Relaxed crystal structures

SmRhSb (Pnma), relaxed in r2SCAN:
{"group": "Pnma", "cell": {"a": 7.314, "b": 4.58, "c": 7.868}, "sites": [["Sm", "4c", 0.011, 0.25, 0.2013], ["Rh", "4c", 0.3067, 0.25, 0.9165], ["Sb", "4c", 0.1919, 0.25, 0.5905]]}

YPtSb (Pnma), relaxed in r2SCAN:
{"group": "Pnma", "cell": {"a": 7.276, "b": 4.496, "c": 8.043}, "sites": [["Y", "4c", 0.0026, 0.25, 0.1892], ["Pt", "4c", 0.2906, 0.25, 0.9169], ["Sb", "4c", 0.1901, 0.25, 0.597]]}

RhPtSb (Pnma), relaxed in PBEsol:
{"group": "Pnma", "cell": {"a": 6.474, "b": 3.74, "c": 8.32}, "sites": [["Pt", "4c", 0.0773, 0.25, 0.1985], ["Rh", "4c", 0.1213, 0.25, 0.5972], ["Sb", "4c", 0.7179, 0.25, 0.5982]]}

RhZnSb (Pnma), relaxed in PBEsol:
{"group": "Pnma", "cell": {"a": 8.061, "b": 4.073, "c": 6.73}, "sites": [["Zn", "4c", 0.0063, 0.25, 0.2076], ["Rh", "4c", 0.0915, 0.25, 0.5837], ["Sb", "4c", 0.7456, 0.25, 0.5743]]}

CeRhSb (Pnma), relaxed in r2SCAN:
{"group": "Pnma", "cell": {"a": 7.437, "b": 4.66, "c": 7.811}, "sites": [["Ce", "4c", 0.0155, 0.25, 0.1998], ["Rh", "4c", 0.2967, 0.25, 0.92], ["Sb", "4c", 0.1854, 0.25, 0.5906]]}

CeIrSb (Pnma), relaxed in PBEsol:
{"group": "Pnma", "cell": {"a": 7.156, "b": 4.528, "c": 7.905}, "sites": [["Ce", "4c", 0.0108, 0.25, 0.1918], ["Ir", "4c", 0.2788, 0.25, 0.9149], ["Sb", "4c", 0.1754, 0.25, 0.5878]]}

TaRhSb (Pnma), relaxed in PBEsol:
{"group": "Pnma", "cell": {"a": 5.908, "b": 4.436, "c": 7.856}, "sites": [["Ta", "4c", 0.0292, 0.25, 0.2288], ["Rh", "4c", 0.169, 0.25, 0.5716], ["Sb", "4c", 0.7266, 0.25, 0.5965]]}

VRhSb (Pnma), relaxed in r2SCAN:
{"group": "Pnma", "cell": {"a": 6.468, "b": 4.184, "c": 7.669}, "sites": [["V", "4c", 0.03, 0.25, 0.1983], ["Rh", "4c", 0.1472, 0.25, 0.5616], ["Sb", "4c", 0.7485, 0.25, 0.6157]]}

CrRhSb (Pnma), relaxed in r2SCAN:
{"group": "Pnma", "cell": {"a": 6.621, "b": 4.122, "c": 7.784}, "sites": [["Cr", "4c", 0.0282, 0.25, 0.1797], ["Rh", "4c", 0.1535, 0.25, 0.5642], ["Sb", "4c", 0.7644, 0.25, 0.6219]]}
